Relaxed structures from a DFT study of interstitial H in amorphous In-Zn oxide (In:Zn = 1:5)

They can include metastable forms and reference structures, such as a clean host or a free molecule. Learned potentials proposed many of the starting structures, and made any amorphous part.

A periodic cell (HIn12O78Zn60, charge +1), relaxed in HSE06:
151
Lattice="12.2446 0 0 0 12.2446 0 0 0 12.2446" pbc="T T T"
O 5.832 5.995 0.133
O 9.257 11.104 0.127
Zn 3.86 5.833 0.329
Zn 7.473 10.426 0.438
O 5.8 11.196 0.409
In 9.972 6.024 0.474
Zn 7.731 3.231 0.616
O 3.906 7.978 0.693
In 5.911 1.026 0.944
Zn 11.921 1.582 0.865
O 5.737 3.142 1.004
O 0.637 6.912 1.033
In 5.953 7.799 1.081
O 10.066 8.034 1.101
O 0.848 0.056 1.21
O 1.01 3.018 1.305
H 7.349 5.913 1.258
Zn 3.957 11.124 1.279
Zn 11.832 8.662 1.501
O 1.323 9.65 1.613
O 3.913 0.835 1.673
Zn 2.228 7.884 1.667
Zn 0.464 4.924 1.796
O 8.057 6.245 1.848
Zn 2.162 1.542 1.919
O 10.486 1.116 2.061
O 3.568 5.014 2.05
O 10.722 5.012 2.146
In 9.667 11.381 2.204
O 7.965 10.01 2.318
Zn 8.668 8.175 2.4
O 8.341 3.102 2.485
Zn 10.272 3.114 2.482
Zn 4.905 3.736 2.711
O 11.115 10.003 2.908
O 6.32 0.604 3.044
O 4.509 10.613 3.069
In 0.796 11.099 3.128
O 5.804 7.814 3.201
Zn 6.502 10.888 3.242
Zn 8.127 4.878 3.316
O 2.612 7.643 3.542
O 2.234 0.379 3.644
Zn 2.688 5.653 3.624
Zn 7.787 1.666 3.74
O 0.818 5.105 3.746
Zn 4.141 8.847 3.756
In 4.313 0.504 3.901
O 8.991 0.067 4.007
O 6.293 4.61 3.956
Zn 11.081 5.752 4.002
Zn 10.688 1.034 4.119
O 4.198 2.59 4.205
O 11.074 2.893 4.274
O 8.925 7.915 4.276
Zn 5.492 6.263 4.481
Zn 10.532 8.976 4.536
Zn 7.099 8.445 4.713
O 12.01 12.135 4.682
Zn 1.226 8.122 4.782
O 9.346 5.098 4.869
O 11.656 7.394 4.918
Zn 0.447 3.734 5.037
O 1.29 10.046 5.019
O 6.978 10.308 5.035
Zn 1.448 0.741 5.31
O 3.802 5.489 5.324
O 7.941 2.499 5.526
Zn 8.67 11.191 5.553
Zn 9.79 3.326 5.701
Zn 6.768 4.025 5.713
O 4.179 8.812 5.723
Zn 8.823 6.669 5.882
O 6.814 6.919 5.905
O 1.646 2.563 6.019
In 3.607 3.411 6.014
O 4.303 11.766 6.006
O 10.172 10.062 6.124
Zn 2.873 10.306 6.098
Zn 12.005 10.815 6.247
Zn 5.55 10.174 6.292
O 11.784 4.685 6.55
Zn 3.484 7.082 6.461
O 1.588 7.621 6.693
Zn 7.104 1.491 6.995
In 11.993 6.638 6.977
O 5.239 2.276 7.055
O 0.906 12.194 7.093
O 10.565 2.2 7.158
O 8.158 12.068 7.188
Zn 0.213 1.73 7.294
O 6.716 4.689 7.506
O 9.961 7.167 7.475
Zn 4.642 0.474 7.763
Zn 6.272 6.678 7.785
Zn 9.953 9.136 7.862
O 6.32 9.258 7.85
O 3.34 4.129 8.114
O 2.853 10.001 8.125
Zn 9.46 0.954 8.166
Zn 11.283 3.843 8.192
O 11.874 9.664 8.23
O 4.245 6.988 8.29
Zn 5.246 3.722 8.465
Zn 7.42 10.782 8.474
In 1.374 8.599 8.641
Zn 4.519 8.97 8.557
Zn 1.95 11.694 8.635
Zn 8.058 3.946 8.684
O 7.893 2.067 8.752
O 3.165 0.909 8.923
O 0.438 2.687 9.02
O 0.82 6.543 8.985
Zn 2.409 2.724 9.093
O 6.016 12.01 9.097
O 9.807 4.531 9.205
Zn 2.867 5.784 9.173
Zn 9.426 6.502 9.293
O 7.415 6.659 9.475
O 8.768 9.509 9.466
O 10.305 0.133 9.676
Zn 11.44 10.818 9.731
Zn 6.969 8.491 10.045
Zn 11.928 1.28 10.123
Zn 6.692 1.515 10.167
O 5.982 3.764 10.228
O 0.876 11.973 10.268
O 5.158 9.282 10.384
O 1.72 8.593 10.723
Zn 5.253 11.256 10.734
Zn 3.143 0.725 10.942
Zn 6.898 5.381 10.915
O 10.42 7.108 10.862
Zn 10.358 3.815 10.978
O 2.78 2.687 11.08
O 2.521 5.577 11.132
In 0.553 6.732 11.117
O 5.054 1.148 11.21
Zn 3.511 8.946 11.306
Zn 9.404 0.608 11.445
In 9.669 9.055 11.441
O 11.575 9.834 11.44
O 10.839 2.031 11.548
Zn 4.663 3.12 11.562
O 11.922 4.84 11.675
O 3.188 11.041 11.714
Zn 1.45 3.878 11.761
O 8.666 4.609 11.818
O 7.718 1.45 11.941
O 7.483 8.569 12.029
In 1.103 10.744 12.016

A periodic cell (HIn12O78Zn60, charge -1), relaxed in r2SCAN:
151
Lattice="12.2446 0 0 0 12.2446 0 0 0 12.2446" pbc="T T T"
O 9.177 11.139 0.112
In 9.563 6.138 0.536
Zn 7.383 10.235 0.489
O 5.778 11.146 0.451
Zn 7.711 3.191 0.651
O 3.85 7.697 0.658
In 5.904 0.973 0.928
Zn 11.919 1.599 0.866
O 5.71 3.149 0.992
O 0.655 6.875 1.017
O 0.812 0.044 1.184
O 10.001 8.075 1.168
O 1.045 3.004 1.292
Zn 3.994 10.987 1.409
O 1.076 9.599 1.517
Zn 0.36 4.949 1.633
In 5.68 6.765 1.598
Zn 2.214 7.983 1.643
Zn 11.743 8.551 1.584
O 3.917 0.738 1.672
Zn 2.174 1.481 1.867
O 7.796 6.357 1.883
O 10.45 1.179 2.045
O 4.065 5.314 2.029
H 3.34 9.632 1.998
O 10.624 5.081 2.08
In 9.645 11.413 2.167
Zn 10.258 3.169 2.442
Zn 8.47 8.179 2.388
O 7.977 10.059 2.367
O 8.325 3.202 2.499
Zn 5.013 3.697 2.752
O 11.077 10.055 2.928
O 6.378 0.755 3.03
In 0.782 11.096 3.079
Zn 8.096 5.009 3.294
O 5.679 7.755 3.433
O 4.767 10.794 3.419
Zn 6.673 11.046 3.373
Zn 2.748 5.699 3.495
O 2.58 7.651 3.531
O 2.229 0.388 3.628
O 0.881 5.094 3.588
Zn 4.083 8.983 3.688
Zn 7.835 1.759 3.76
In 4.334 0.541 3.933
Zn 11.079 5.791 3.909
O 8.986 0.116 4.014
O 6.295 4.641 4.034
Zn 10.694 1.075 4.093
O 4.148 2.637 4.155
O 11.095 2.941 4.221
O 8.889 7.905 4.278
Zn 10.481 8.977 4.45
Zn 5.452 6.253 4.732
Zn 7.071 8.476 4.749
O 12.005 12.165 4.666
O 9.366 5.12 4.833
Zn 1.221 8.148 4.764
Zn 0.489 3.787 4.939
O 11.65 7.397 4.86
O 1.316 10.075 4.986
O 7.087 10.322 5.141
Zn 1.435 0.774 5.28
O 3.713 5.502 5.324
O 7.998 2.523 5.564
Zn 8.741 11.255 5.592
Zn 9.85 3.387 5.691
O 4.142 8.859 5.698
Zn 6.791 4.016 5.769
Zn 8.816 6.665 5.865
O 1.623 2.601 5.982
In 3.591 3.431 6.004
O 6.843 6.954 5.983
O 10.22 10.078 6.031
Zn 2.879 10.366 6.105
O 4.309 11.806 6.093
Zn 12.054 10.818 6.218
Zn 5.545 10.2 6.266
Zn 3.47 7.157 6.439
O 11.804 4.688 6.494
O 1.574 7.663 6.679
In 11.986 6.657 6.943
Zn 7.105 1.456 6.981
O 5.277 2.305 6.999
O 0.92 12.242 7.078
O 10.579 2.253 7.152
O 8.163 12.067 7.233
Zn 0.223 1.769 7.292
O 6.744 4.739 7.533
O 9.94 7.145 7.461
Zn 9.994 9.11 7.691
Zn 4.718 0.457 7.808
O 6.292 9.219 7.808
Zn 6.345 6.936 7.864
Zn 9.451 1.007 8.143
O 3.346 4.141 8.083
O 11.937 9.723 8.087
O 2.853 10.047 8.14
Zn 11.341 3.898 8.192
O 4.196 7.036 8.28
Zn 5.266 3.751 8.422
Zn 7.465 10.646 8.54
Zn 8.152 3.954 8.564
Zn 4.522 9.033 8.593
Zn 1.946 11.742 8.632
O 7.877 2.094 8.743
In 1.374 8.635 8.665
O 3.213 0.948 8.87
O 0.728 6.567 8.943
O 0.472 2.737 9.021
Zn 2.454 2.726 9.085
Zn 2.8 5.817 9.051
O 6.052 11.927 9.143
O 9.845 4.565 9.198
Zn 9.391 6.549 9.306
O 9.127 9.775 9.296
O 7.408 6.622 9.524
Zn 11.078 10.772 9.505
O 10.351 0.273 9.652
Zn 6.647 1.496 10.145
Zn 11.973 1.31 10.155
O 5.899 3.602 10.21
O 1.068 12.176 10.347
O 5.076 9.204 10.443
Zn 6.941 5.116 10.805
Zn 6.401 7.84 10.773
O 1.685 8.558 10.753
Zn 5.21 11.203 10.781
Zn 3.051 0.642 10.921
O 2.375 5.487 10.947
O 10.381 7.063 10.91
Zn 10.357 3.856 11.002
O 2.762 2.642 11.08
In 0.434 6.722 11.105
O 5.003 1.084 11.21
O 11.523 9.913 11.187
Zn 9.392 0.622 11.44
In 9.643 9.097 11.374
Zn 3.472 8.94 11.47
O 10.821 2.059 11.561
Zn 4.601 3.046 11.581
Zn 1.368 3.775 11.651
O 11.954 4.767 11.663
O 3.181 10.975 11.693
O 8.608 4.546 11.789
O 5.689 6.179 11.817
O 7.695 1.469 11.918
In 1.045 10.718 11.924
O 7.721 8.522 11.967
Zn 3.719 5.864 12.199

A periodic cell (HIn12O78Zn60, charge -1), relaxed in HSE06:
151
Lattice="12.2446 0 0 0 12.2446 0 0 0 12.2446" pbc="T T T"
O 9.2 11.149 0.128
In 9.552 6.147 0.537
Zn 7.405 10.263 0.493
O 5.782 11.148 0.452
Zn 7.702 3.186 0.645
O 3.851 7.733 0.682
In 5.896 0.97 0.924
Zn 11.921 1.6 0.868
O 5.704 3.137 0.988
O 0.652 6.882 1.003
O 0.809 0.044 1.194
O 9.994 8.073 1.155
O 1.046 3.005 1.292
Zn 4.003 10.99 1.414
O 1.064 9.609 1.508
Zn 0.342 4.961 1.629
In 5.668 6.764 1.612
Zn 11.737 8.558 1.554
O 3.922 0.747 1.673
Zn 2.201 7.994 1.656
Zn 2.169 1.469 1.875
O 7.785 6.374 1.871
O 10.446 1.181 2.038
O 4.069 5.322 2.036
O 10.609 5.092 2.075
H 3.275 9.686 2.057
In 9.659 11.409 2.172
Zn 8.476 8.19 2.381
O 7.988 10.071 2.368
O 8.323 3.207 2.492
Zn 10.249 3.176 2.452
Zn 5.015 3.696 2.754
O 11.081 10.056 2.925
O 6.381 0.76 3.016
In 0.795 11.084 3.078
Zn 8.095 5.018 3.277
O 5.681 7.756 3.429
O 4.79 10.802 3.433
Zn 6.69 11.057 3.381
Zn 2.744 5.7 3.508
O 2.571 7.645 3.536
O 2.245 0.368 3.624
O 0.874 5.089 3.582
Zn 7.841 1.755 3.745
Zn 4.085 8.988 3.684
In 4.341 0.536 3.914
Zn 11.076 5.788 3.913
O 8.996 0.114 4.007
O 6.3 4.654 4.026
Zn 10.712 1.065 4.07
O 4.165 2.622 4.168
O 11.093 2.936 4.22
O 8.893 7.908 4.269
Zn 10.487 8.976 4.452
O 12.024 12.165 4.642
Zn 5.453 6.256 4.73
Zn 7.076 8.466 4.748
O 9.358 5.118 4.833
Zn 1.219 8.146 4.775
Zn 0.487 3.786 4.938
O 11.647 7.391 4.871
O 1.317 10.072 4.984
O 7.096 10.31 5.143
Zn 1.452 0.764 5.272
O 3.721 5.487 5.33
O 7.996 2.521 5.553
Zn 8.745 11.253 5.591
Zn 9.848 3.375 5.68
O 4.14 8.846 5.696
Zn 6.836 4.044 5.753
Zn 8.832 6.675 5.86
O 1.637 2.599 5.962
In 3.603 3.416 6.006
O 6.853 6.946 5.984
O 10.233 10.082 6.031
Zn 2.882 10.348 6.114
O 4.302 11.797 6.099
Zn 5.541 10.2 6.248
Zn 12.061 10.826 6.206
Zn 3.459 7.149 6.444
O 11.809 4.689 6.497
O 1.562 7.651 6.689
In 11.988 6.646 6.943
Zn 7.105 1.47 6.977
O 5.262 2.285 7.013
O 0.918 0.004 7.066
O 10.578 2.251 7.15
O 8.16 12.071 7.225
Zn 0.228 1.778 7.273
O 6.755 4.728 7.526
O 9.958 7.148 7.463
Zn 10.027 9.114 7.697
Zn 4.701 0.446 7.816
O 6.278 9.223 7.804
Zn 6.346 6.948 7.862
Zn 9.446 1.003 8.145
O 3.348 4.126 8.079
O 11.949 9.735 8.107
O 2.833 10.028 8.144
Zn 11.331 3.89 8.188
O 4.191 7.026 8.278
Zn 5.275 3.748 8.412
Zn 7.465 10.644 8.529
Zn 8.147 3.941 8.577
Zn 4.512 9.023 8.591
Zn 1.921 11.727 8.629
O 7.873 2.087 8.74
In 1.361 8.623 8.667
O 3.193 0.924 8.879
O 0.721 6.563 8.942
O 0.47 2.728 9.006
Zn 2.452 2.712 9.083
Zn 2.799 5.803 9.052
O 6.054 11.923 9.148
O 9.841 4.56 9.201
Zn 9.388 6.542 9.309
O 9.14 9.774 9.296
O 7.401 6.624 9.527
Zn 11.085 10.774 9.535
O 10.343 0.274 9.655
Zn 11.962 1.312 10.142
Zn 6.652 1.478 10.148
O 5.908 3.612 10.204
O 1.038 12.157 10.345
O 5.057 9.201 10.44
O 1.683 8.527 10.738
Zn 6.923 5.136 10.824
Zn 6.402 7.856 10.781
Zn 5.211 11.194 10.785
Zn 3.046 0.637 10.917
O 10.377 7.059 10.917
Zn 10.361 3.871 11.015
O 2.385 5.485 10.955
O 2.763 2.636 11.073
In 0.44 6.713 11.101
O 5.003 1.071 11.21
O 11.525 9.906 11.215
In 9.646 9.094 11.366
Zn 9.4 0.631 11.453
Zn 3.454 8.95 11.47
O 10.831 2.066 11.56
Zn 4.613 3.025 11.561
Zn 1.386 3.778 11.667
O 11.967 4.773 11.665
O 3.16 10.977 11.695
O 8.605 4.559 11.799
O 5.681 6.207 11.837
O 7.688 1.462 11.921
O 7.729 8.561 11.944
In 1.035 10.736 11.938
Zn 3.709 5.914 12.207

A periodic cell (HIn12O78Zn60, charge -1), relaxed in r2SCAN:
151
Lattice="12.2446 0 0 0 12.2446 0 0 0 12.2446" pbc="T T T"
Zn 3.726 5.941 0.037
O 9.213 11.143 0.13
O 5.786 11.166 0.424
In 9.631 6.122 0.55
Zn 7.409 10.267 0.558
Zn 7.735 3.183 0.67
O 3.911 7.843 0.774
In 5.909 0.977 0.939
Zn 11.952 1.578 0.863
O 5.73 3.146 1.012
O 0.654 6.857 1.023
O 0.885 0.053 1.183
O 1.026 3.063 1.228
O 10.082 8.061 1.176
Zn 3.921 11.07 1.319
O 1.238 9.587 1.478
In 5.74 6.783 1.648
Zn 11.827 8.602 1.603
O 3.917 0.848 1.672
Zn 0.372 4.943 1.658
Zn 2.211 7.897 1.667
Zn 2.171 1.617 1.847
O 7.854 6.336 1.908
O 10.492 1.17 2.041
O 4.076 5.334 2.029
O 10.638 5.037 2.106
In 9.777 11.376 2.185
Zn 8.555 8.152 2.405
O 8.128 10.043 2.388
O 8.301 3.113 2.536
Zn 10.244 3.13 2.474
H 5.432 9.895 2.659
Zn 5.021 3.703 2.77
O 11.236 10.028 2.932
O 6.274 0.546 3.086
O 3.315 10.712 3.125
In 1.085 11.098 3.12
Zn 8.108 4.955 3.312
Zn 6.581 10.849 3.263
Zn 2.777 5.702 3.53
O 5.688 7.645 3.525
O 2.612 7.66 3.542
O 0.913 5.08 3.608
O 2.106 0.799 3.652
Zn 4.143 8.987 3.68
Zn 7.771 1.626 3.756
In 4.187 0.503 3.875
Zn 11.091 5.774 3.935
O 9.028 0.1 3.998
Zn 10.751 1.04 4.086
O 6.322 4.604 4.056
O 4.257 2.632 4.21
O 11.108 2.915 4.251
O 8.924 7.908 4.31
Zn 10.535 8.983 4.439
O 12.032 12.095 4.642
O 9.383 5.092 4.839
Zn 5.508 6.185 4.823
Zn 1.248 8.151 4.776
Zn 7.094 8.451 4.763
O 11.681 7.385 4.871
Zn 0.486 3.795 4.975
O 1.289 10.056 5.098
O 7.027 10.33 5.079
Zn 1.327 0.84 5.337
O 3.728 5.493 5.348
O 7.978 2.439 5.548
Zn 8.709 11.23 5.549
Zn 9.807 3.336 5.678
O 4.186 8.876 5.684
Zn 6.708 3.868 5.784
Zn 8.842 6.637 5.876
In 3.585 3.422 6.017
O 6.884 6.961 6.035
O 10.19 10.062 6.028
O 4.324 11.796 5.973
O 1.61 2.65 6.081
Zn 2.895 10.345 6.095
Zn 12.025 10.812 6.223
Zn 5.572 10.194 6.305
Zn 3.507 7.168 6.434
O 11.811 4.708 6.517
O 1.616 7.65 6.692
Zn 7.122 1.403 7.007
O 5.303 2.308 7.011
In 12.008 6.672 6.957
O 0.845 0.024 7.121
O 10.55 2.278 7.183
O 8.194 12.029 7.23
Zn 0.191 1.803 7.358
O 6.738 4.707 7.525
O 9.955 7.136 7.477
Zn 4.708 0.46 7.741
Zn 9.977 9.099 7.688
O 6.316 9.246 7.825
Zn 6.35 6.862 7.892
O 3.366 4.159 8.104
O 11.933 9.701 8.093
O 2.882 10.067 8.14
Zn 9.465 0.984 8.157
Zn 11.322 3.933 8.203
O 4.23 7.037 8.28
Zn 5.268 3.747 8.456
Zn 8.143 3.933 8.569
Zn 4.549 9.026 8.598
Zn 7.488 10.654 8.56
Zn 1.942 11.752 8.613
In 1.396 8.648 8.653
O 3.216 0.961 8.82
O 7.884 2.068 8.757
O 0.757 6.576 8.953
Zn 2.445 2.74 9.064
O 0.458 2.773 9.071
Zn 2.82 5.834 9.076
O 6.037 11.941 9.107
O 9.819 4.567 9.214
Zn 9.389 6.551 9.317
O 9.138 9.769 9.317
Zn 11.062 10.745 9.505
O 7.405 6.62 9.558
O 10.38 0.263 9.665
Zn 11.989 1.304 10.178
Zn 6.641 1.502 10.155
O 5.922 3.615 10.24
O 5.086 9.208 10.448
O 1.134 12.208 10.366
O 1.708 8.572 10.741
Zn 6.431 7.868 10.804
Zn 5.235 11.208 10.76
Zn 3.056 0.677 10.892
Zn 6.944 5.136 10.86
O 10.384 7.081 10.91
Zn 10.358 3.846 11.001
O 2.411 5.559 10.993
O 2.776 2.687 11.058
In 0.431 6.753 11.101
O 4.99 1.09 11.209
O 11.544 9.917 11.198
In 9.656 9.102 11.414
Zn 9.407 0.62 11.466
Zn 3.482 8.921 11.464
O 10.826 2.056 11.574
Zn 4.607 3.061 11.601
Zn 1.369 3.83 11.605
O 11.94 4.801 11.623
O 3.203 10.954 11.736
O 8.62 4.547 11.82
O 7.692 1.46 11.93
O 5.687 6.224 11.864
In 1.056 10.732 11.93
O 7.731 8.548 12.016

A periodic cell (HIn12O78Zn60, charge -1), relaxed in HSE06:
151
Lattice="12.2446 0 0 0 12.2446 0 0 0 12.2446" pbc="T T T"
Zn 3.723 5.976 0.039
O 9.239 11.15 0.14
O 5.803 11.175 0.415
Zn 7.433 10.28 0.549
In 9.614 6.134 0.557
Zn 7.729 3.177 0.67
O 3.901 7.856 0.78
In 5.901 0.975 0.933
Zn 11.954 1.588 0.869
O 5.726 3.133 1.011
O 0.652 6.872 1.011
O 0.885 0.061 1.194
O 1.032 3.069 1.231
O 10.075 8.059 1.171
Zn 3.943 11.068 1.324
O 1.234 9.607 1.486
Zn 11.82 8.616 1.588
O 3.924 0.848 1.672
Zn 0.354 4.955 1.653
In 5.724 6.785 1.663
Zn 2.199 7.914 1.672
Zn 2.17 1.609 1.853
O 7.838 6.351 1.906
O 10.487 1.17 2.034
O 4.078 5.343 2.037
O 10.623 5.046 2.1
In 9.781 11.372 2.187
Zn 8.558 8.162 2.407
O 8.133 10.052 2.379
O 8.296 3.115 2.535
Zn 10.233 3.136 2.486
H 5.429 9.88 2.609
Zn 5.022 3.705 2.772
O 11.226 10.028 2.928
O 6.266 0.541 3.078
O 3.324 10.718 3.131
In 1.104 11.101 3.123
Zn 6.577 10.841 3.245
Zn 8.104 4.961 3.307
Zn 2.771 5.707 3.541
O 5.687 7.647 3.524
O 2.595 7.658 3.544
O 0.903 5.08 3.604
O 2.127 0.794 3.654
Zn 7.777 1.612 3.744
Zn 4.13 8.981 3.688
In 4.193 0.506 3.867
Zn 11.088 5.773 3.938
O 9.041 0.096 3.991
Zn 10.769 1.029 4.062
O 6.322 4.608 4.057
O 4.263 2.629 4.221
O 11.103 2.908 4.251
O 8.918 7.916 4.311
Zn 10.535 8.984 4.444
O 12.058 12.097 4.619
O 9.38 5.094 4.84
Zn 5.512 6.188 4.819
Zn 1.239 8.154 4.786
Zn 7.088 8.444 4.776
O 11.674 7.382 4.883
Zn 0.478 3.796 4.974
O 1.293 10.058 5.093
O 7.02 10.326 5.061
Zn 1.349 0.833 5.336
O 3.733 5.485 5.354
O 7.973 2.43 5.539
Zn 8.704 11.223 5.54
Zn 9.798 3.325 5.664
O 4.185 8.868 5.689
Zn 6.713 3.858 5.775
Zn 8.851 6.646 5.875
In 3.586 3.419 6.016
O 6.887 6.953 6.046
O 10.202 10.07 6.029
O 4.315 11.8 5.97
O 1.619 2.652 6.064
Zn 2.897 10.331 6.103
Zn 12.032 10.824 6.211
Zn 5.568 10.21 6.289
Zn 3.494 7.164 6.439
O 11.821 4.712 6.524
O 1.604 7.646 6.701
Zn 7.128 1.407 7.009
O 5.294 2.297 7.011
In 12.01 6.665 6.957
O 0.84 0.034 7.113
O 10.547 2.283 7.179
O 8.199 12.03 7.221
Zn 0.192 1.817 7.339
O 6.738 4.69 7.521
O 9.973 7.14 7.482
Zn 4.693 0.458 7.747
Zn 10.011 9.105 7.694
O 6.305 9.282 7.814
Zn 6.336 6.802 7.893
O 3.366 4.143 8.1
O 11.947 9.718 8.113
O 2.868 10.051 8.144
Zn 9.466 0.983 8.157
Zn 11.308 3.928 8.2
O 4.234 7.022 8.277
Zn 5.269 3.731 8.452
Zn 7.494 10.659 8.55
Zn 8.136 3.922 8.585
Zn 4.554 9.013 8.589
Zn 1.92 11.741 8.612
In 1.386 8.642 8.657
O 3.2 0.942 8.826
O 7.883 2.062 8.754
O 0.754 6.576 8.951
Zn 2.439 2.727 9.065
O 0.453 2.766 9.056
Zn 2.814 5.822 9.074
O 6.044 11.952 9.11
O 9.813 4.564 9.221
Zn 9.389 6.548 9.323
O 9.156 9.771 9.32
Zn 11.066 10.746 9.537
O 7.398 6.61 9.559
O 10.377 0.266 9.666
Zn 11.983 1.306 10.168
Zn 6.65 1.485 10.16
O 5.933 3.621 10.235
O 5.074 9.205 10.442
O 1.117 12.196 10.371
O 1.706 8.542 10.727
Zn 6.433 7.878 10.805
Zn 5.241 11.201 10.757
Zn 3.05 0.671 10.89
Zn 6.932 5.149 10.885
O 10.384 7.078 10.92
Zn 10.366 3.863 11.017
O 2.421 5.552 10.997
O 2.778 2.681 11.052
In 0.438 6.745 11.099
O 4.988 1.08 11.209
O 11.554 9.915 11.23
In 9.669 9.099 11.411
Zn 9.417 0.629 11.479
Zn 3.469 8.932 11.46
O 10.837 2.063 11.573
Zn 4.618 3.04 11.582
Zn 1.389 3.834 11.622
O 11.956 4.808 11.627
O 3.189 10.953 11.748
O 8.62 4.558 11.836
O 7.688 1.454 11.936
O 5.687 6.246 11.885
O 7.747 8.574 11.983
In 1.051 10.756 11.952

A periodic cell (HIn12O78Zn60, charge -1), relaxed in r2SCAN:
151
Lattice="12.2446 0 0 0 12.2446 0 0 0 12.2446" pbc="T T T"
Zn 3.687 5.941 0.002
O 9.231 11.081 -0.001
Zn 7.46 10.37 0.359
O 5.805 11.17 0.375
Zn 7.71 3.199 0.624
Zn 11.869 1.597 0.712
O 0.522 7.067 0.818
O 3.808 7.866 0.765
In 5.899 0.982 0.903
O 10.146 8.003 0.911
O 1.246 2.811 1.026
O 5.68 3.137 0.971
H 8.03 5.744 1.014
Zn 11.761 9.048 1.118
O 0.747 0.087 1.225
O 10.993 4.167 1.298
Zn 3.993 10.951 1.257
O 1.362 9.747 1.532
O 10.209 1.094 1.601
In 5.623 6.825 1.599
Zn 2.074 7.923 1.642
O 3.949 0.683 1.674
Zn 2.211 1.352 1.821
In 11.04 6.25 1.766
O 7.704 6.192 1.859
Zn 8.516 8.162 1.942
O 4.066 5.344 1.976
Zn 0.449 4.007 2.244
In 9.64 11.439 2.158
O 7.995 10.067 2.266
Zn 10.129 2.847 2.475
O 8.215 3.101 2.531
Zn 4.971 3.684 2.713
O 11.126 10.065 2.781
O 6.324 0.54 3.027
O 4.503 10.534 3.07
In 0.763 11.129 3.11
Zn 6.477 10.783 3.17
Zn 8.004 4.85 3.351
Zn 2.868 5.712 3.507
O 2.501 7.648 3.509
O 5.716 7.681 3.47
O 2.225 0.39 3.663
Zn 7.772 1.592 3.737
O 1.22 4.799 3.71
Zn 4.077 8.799 3.773
In 4.318 0.462 3.88
O 8.965 7.898 3.879
O 9.05 0.093 4.024
O 4.166 2.59 4.122
O 6.206 4.582 4.069
Zn 10.231 6.353 4.127
O 11.045 2.931 4.204
Zn 10.46 9.076 4.348
O 11.955 12.198 4.605
Zn 7.297 8.309 4.676
Zn 10.505 1.11 4.835
Zn 5.516 6.212 4.832
Zn 1.141 8.153 4.773
O 9.053 5.113 5.034
O 11.563 7.496 5.02
O 1.26 10.082 5.003
O 6.995 10.182 4.96
Zn 0.315 3.914 5.123
Zn 1.334 0.874 5.267
O 3.743 5.542 5.334
O 8.031 2.381 5.496
Zn 8.609 11.14 5.492
Zn 6.662 3.703 5.717
O 4.077 8.873 5.727
Zn 9.87 3.491 5.813
In 3.556 3.46 5.922
O 4.378 11.791 5.941
O 1.599 2.666 6.004
O 10.163 10.06 5.988
Zn 2.85 10.426 6.045
O 6.733 7.068 6.096
Zn 5.558 10.122 6.197
Zn 11.983 10.879 6.223
Zn 3.441 7.145 6.458
Zn 8.34 6.074 6.581
O 1.53 7.581 6.632
O 11.555 4.535 6.704
O 10.485 1.806 6.756
O 5.387 2.4 6.891
In 11.835 6.574 6.915
Zn 7.213 1.383 6.965
O 0.797 0.095 7.064
O 8.126 11.926 7.176
Zn 0.086 1.968 7.272
O 7.15 4.619 7.412
O 9.791 7.092 7.451
Zn 4.776 0.493 7.671
Zn 9.958 9.047 7.667
O 6.201 9.333 7.846
O 3.517 4.239 7.998
Zn 6.244 7.32 7.984
Zn 9.522 0.761 8.116
O 11.875 9.712 8.093
O 2.776 10.152 8.065
Zn 5.456 3.872 8.318
O 4.152 7.169 8.297
In 1.348 8.614 8.478
Zn 1.898 11.873 8.544
Zn 8.4 3.733 8.646
Zn 4.396 9.198 8.62
Zn 7.454 10.676 8.591
O 3.259 1.022 8.682
O 7.973 1.918 8.727
O 0.73 6.311 8.774
O 0.57 2.783 8.939
Zn 2.536 2.822 8.911
Zn 11.809 4.474 8.985
Zn 2.858 5.839 9.044
O 6.007 11.96 9.1
O 9.103 9.801 9.284
O 9.865 4.612 9.351
Zn 9.356 6.518 9.371
O 7.348 6.73 9.517
O 10.499 0.206 9.63
Zn 11.093 10.664 9.617
Zn 11.985 1.409 10.065
Zn 6.681 1.478 10.131
O 6.038 3.637 10.115
O 1.239 0.132 10.368
O 10.684 7.457 10.355
O 5.056 9.222 10.437
O 1.722 8.512 10.509
Zn 3.093 0.864 10.742
Zn 5.163 11.235 10.739
Zn 7.002 5.192 10.818
O 2.889 2.861 10.886
O 2.416 5.649 10.938
In 0.403 6.821 10.93
Zn 6.376 7.878 10.855
O 12.071 4.77 11.002
O 4.978 1.119 11.176
In 9.617 8.992 11.289
O 10.828 2.157 11.413
Zn 3.411 8.864 11.386
O 11.627 9.972 11.437
Zn 4.701 3.147 11.487
Zn 10.29 4.086 11.504
Zn 9.481 0.695 11.607
Zn 1.432 3.893 11.56
O 3.233 10.889 11.715
O 5.631 6.228 11.825
O 7.669 1.456 11.915
In 1.148 10.931 11.921
O 8.473 4.717 11.989
O 7.682 8.512 12.105
